Relaxed crystal structures

YAlB2O6 (C2/c), relaxed in r2SCAN:
{"group": "C2/c", "cell": {"a": 8.828, "b": 8.256, "c": 4.925, "beta": 106.05}, "sites": [["Y", "4e", 0, 0.3227, 0.25], ["Al", "4e", 0, 0.9025, 0.25], ["B", "8f", 0.2861, 0.0911, 0.2174], ["O", "8f", 0.1142, 0.0823, 0.1347], ["O", "8f", 0.3575, 0.2454, 0.3092], ["O", "8f", 0.3476, 0.0231, -0.0146]]}

YAlB2O6 (C2/c), relaxed in r2SCAN0:
{"group": "C2/c", "cell": {"a": 8.773, "b": 8.215, "c": 4.891, "beta": 105.99}, "sites": [["Y", "4e", 0, 0.3221, 0.25], ["Al", "4e", 0, 0.9028, 0.25], ["B", "8f", 0.2861, 0.0905, 0.2177], ["O", "8f", 0.1143, 0.0819, 0.1347], ["O", "8f", 0.3574, 0.2453, 0.3082], ["O", "8f", 0.3474, 0.0225, -0.0151]]}

YSiBO5 (C2/c), relaxed in r2SCAN:
{"group": "C2/c", "cell": {"a": 6.096, "b": 8.079, "c": 6.312, "beta": 111.88}, "sites": [["Y", "4e", 0, 0.6582, 0.25], ["Si", "4a", 0, 0, 0], ["B", "4e", 0, 0.3119, 0.25], ["O", "4e", 0, 0.9331, 0.25], ["O", "8f", 0.6827, 0.075, 0.9157], ["O", "8f", 0.9023, 0.2066, 0.3869]]}

YSiBO5 (P-1), relaxed in r2SCAN:
{"group": "P-1", "cell": {"a": 5.065, "b": 5.055, "c": 6.324, "alpha": 104.11, "beta": 102.01, "gamma": 105.92}, "sites": [["Y", "2i", 0.352, 0.6702, 0.2321], ["Si", "1a", 0, 0, 0], ["Si", "1b", 0, 0, 0.5], ["B", "2i", 0.6972, 0.3216, 0.2593], ["O", "2i", 0.0628, 0.9292, 0.2454], ["O", "2i", 0.5987, 0.7601, 0.917], ["O", "2i", 0.2458, 0.3813, 0.5872], ["O", "2i", 0.7013, 0.1222, 0.3966], ["O", "2i", 0.9031, 0.3102, 0.1229]]}

YBeBO4 (I-4), relaxed in r2SCAN:
{"group": "I-4", "cell": {"a": 4.708, "c": 6.04}, "sites": [["Y", "2b", 0, 0, 0.5], ["Be", "2c", 0, 0.5, 0.25], ["B", "2a", 0, 0, 0], ["O", "8g", 0.1396, 0.2203, 0.1371]]}

YScAl2O6 (Pmc21), relaxed in r2SCAN:
{"group": "Pmc2_1", "cell": {"a": 7.308, "b": 5.047, "c": 5.29}, "sites": [["Y", "2a", 0, 0.7327, 0.055], ["Sc", "2b", 0.5, 0.766, 0.9268], ["Al", "4c", 0.2576, 0.2539, -0.0042], ["O", "2a", 0, 0.8375, 0.4736], ["O", "2b", 0.5, 0.6332, 0.5382], ["O", "4c", 0.206, 0.4475, 0.2957], ["O", "4c", 0.3118, 0.0527, 0.6929]]}

YBeSiBO6 (P-1), relaxed in r2SCAN:
{"group": "P-1", "cell": {"a": 6.007, "b": 6.318, "c": 5.032, "alpha": 106.14, "beta": 100.95, "gamma": 83.62}, "sites": [["Y", "2i", 0.6753, 0.3349, 0.2361], ["Si", "2i", 0.0894, 0.8579, 0.2677], ["B", "2i", 0.1994, 0.3784, 0.2038], ["Be", "2i", 0.3805, 0.1943, 0.6902], ["O", "2i", 0.0194, 0.2226, 0.0873], ["O", "2i", 0.1008, 0.6099, 0.3342], ["O", "2i", 0.3249, 0.3826, 0.9855], ["O", "2i", 0.1752, 0.018, 0.6321], ["O", "2i", 0.6481, 0.125, 0.7914], ["O", "2i", 0.3586, 0.3231, 0.445]]}

YSiB2O5N (P-1), relaxed in r2SCAN:
{"group": "P-1", "cell": {"a": 6.054, "b": 5.954, "c": 4.922, "alpha": 102.21, "beta": 102.42, "gamma": 84.45}, "sites": [["Y", "2i", 0.6728, 0.3141, 0.2501], ["Si", "2i", 0.1036, 0.9126, 0.2332], ["B", "2i", 0.1887, 0.3804, 0.2071], ["B", "2i", 0.3717, 0.2018, 0.7076], ["N", "2i", 0.0283, 0.1933, 0.1289], ["O", "2i", 0.1223, 0.6264, 0.3084], ["O", "2i", 0.3214, 0.3726, 0.9741], ["O", "2i", 0.1927, 0.0336, 0.6127], ["O", "2i", 0.602, 0.1037, 0.8019], ["O", "2i", 0.3684, 0.3306, 0.4832]]}

YAlB2O6 (P63/m), relaxed in r2SCAN:
{"group": "P6_3/m", "cell": {"a": 4.67, "c": 10.349}, "sites": [["Y", "2c", "1/3", "2/3", 0.25], ["Al", "2b", 0, 0, 0], ["B", "4f", "2/3", "1/3", 0.1027], ["O", "12i", 0.9397, 0.2955, 0.1091]]}

YAlB2O6 (P63/m), relaxed in r2SCAN:
{"group": "P6_3/m", "cell": {"a": 4.685, "c": 20.535}, "sites": [["Y", "2b", 0, 0, 0], ["Y", "2d", "2/3", "1/3", 0.25], ["Al", "4f", "1/3", "2/3", 0.1244], ["B", "4f", "2/3", "1/3", 0.0717], ["B", "4e", 0, 0, 0.1761], ["O", "12i", 0.3961, 0.3744, 0.0692], ["O", "12i", 0.272, 0.9615, 0.1792]]}
